Relaxed crystal structures

ZnNbVO6 (Cm), relaxed in r2SCAN:
{"group": "Cm", "cell": {"a": 9.522, "b": 3.649, "c": 6.526, "beta": 112.72}, "sites": [["Zn", "2a", 0, 0, 0], ["V", "2a", 0.8281, 0, 0.348], ["Nb", "2a", 0.1991, 0, 0.6491], ["O", "2a", 0.6847, 0, 0.1095], ["O", "2a", 0.991, 0, 0.294], ["O", "2a", 0.7087, 0, 0.5545], ["O", "2a", 0.3664, 0, 0.9071], ["O", "2a", 0.0345, 0, 0.7278], ["O", "2a", 0.3234, 0, 0.4242]]}
